Relaxed surfaces of Ag2MgGeS4 (I-4)

Miller indices refer to the conventional cell with roughly a = 5.8 Å, c = 10.3 Å. A slab's termination, or an adsorbate's site, needn't be the most stable one. Unless it was free, the lattice is the bulk crystal's, which may come from another functional.

A (101) slab (6 Ag, 3 Ge, 3 Mg and 12 S atoms), relaxed in r2SCAN+rVV10 with the first 10 atoms held:
24
Lattice="5.729 0 0 -2.8645 6.0906 0 0 0 28.7424" pbc="T T F"
S 1.326 5.282 11.431
Ag 2.864 3.396 12.256
S 1.249 1.547 13.013
Ag 0 5.768 13.52
S -1.326 3.763 14.281
Ge 0 2.049 14.784
S 4.479 0.299 15.354
Mg 2.864 4.421 16.048
S 1.326 2.588 16.487
Ag 2.864 0.702 17.312
S 0.85 4.234 7.708
Ag 2.741 5.587 8.091
Ag 2.56 2.813 8.817
S 1.625 0.518 9.278
Ge 0.021 4.779 9.705
S -1.242 3.028 10.285
Mg -0.018 1.053 11.059
S -1.597 4.938 18.024
Ag 0.184 3.259 18.727
S 4.53 1.17 19.156
Ge 2.95 5.532 19.872
Mg 2.671 1.722 20.565
S 1.657 3.893 20.581
S 1.341 0.026 21.521

A (112) slab (8 Ag, 4 Ge, 4 Mg and 16 S atoms), relaxed in r2SCAN+rVV10 with the first 12 atoms held:
32
Lattice="6.7306 0 0 0 8.102 0 0 0 27.1395" pbc="T T F"
Ag 1.854 0 11.247
Ag 5.219 2.025 11.247
Ge 1.854 4.051 11.247
Mg 5.219 6.076 11.247
S 1.777 3.997 13.469
S 5.16 6.281 13.67
S 1.531 0.054 13.795
S 5.095 1.821 13.757
Ge 6.147 0 14.482
Mg 2.781 2.025 14.482
Ag 6.147 4.051 14.482
Ag 2.781 6.076 14.482
S 3.528 6.458 6.92
S 6.555 0.104 7.191
S 3.5 1.959 7.195
Ge 4.469 0.074 7.952
Mg 1.354 1.646 8.149
Ag 3.783 4.327 8.08
Ag 1.428 6.553 8.2
S 4.249 8.051 10.206
S 0.855 2.245 10.421
S 0.781 5.84 10.472
S 3.971 4.1 10.605
S 6.055 8.095 16.72
S 2.71 2.099 16.9
S 5.555 4.166 17.008
S 2.47 5.701 16.974
Ag 0.315 2.303 17.09
Ag 3.553 7.873 17.069
Mg 0.201 5.989 17.499
Ge 3.52 3.934 18.023
S 3.38 3.93 20.065
